Relaxed crystal structures

Cs3Mn3V4O16 (P-1), relaxed in r2SCAN+U:
{"group": "P-1", "cell": {"a": 5.208, "b": 7.494, "c": 11.545, "alpha": 77.85, "beta": 89.85, "gamma": 82.47}, "sites": [["Cs", "1a", 0, 0, 0], ["Cs", "2i", 0.1223, 0.261, 0.4829], ["Mn", "1e", 0.5, 0.5, 0], ["Mn", "2i", 0.0095, 0.4399, 0.1314], ["V", "2i", 0.4708, 0.8669, 0.7676], ["V", "2i", 0.4747, 0.328, 0.7631], ["O", "2i", 0.1714, 0.4536, 0.746], ["O", "2i", 0.1958, 0.3876, 0.9922], ["O", "2i", 0.2132, 0.2359, 0.2332], ["O", "2i", 0.3041, 0.7292, 0.8705], ["O", "2i", 0.3408, 0.6049, 0.1304], ["O", "2i", 0.3453, 0.8942, 0.6347], ["O", "2i", 0.3839, 0.6389, 0.3634], ["O", "2i", 0.4533, 0.0858, 0.8115]]}

CaVTeO6 (P-31c), relaxed in r2SCAN+U:
{"group": "P-31c", "cell": {"a": 5.129, "c": 10.019}, "sites": [["Ca", "2b", 0, 0, 0], ["V", "2c", "1/3", "2/3", 0.25], ["Te", "2d", "2/3", "1/3", 0.25], ["O", "12i", 0.0018, 0.3776, 0.6435]]}

Mg4VO5 (I4/m), relaxed in r2SCAN+U:
{"group": "I4/m", "cell": {"a": 6.692, "c": 4.237}, "sites": [["Mg", "8h", 0.1995, 0.3988, 0], ["V", "2a", 0, 0, 0], ["O", "2b", 0, 0, 0.5], ["O", "8h", 0.1035, 0.6944, 0]]}
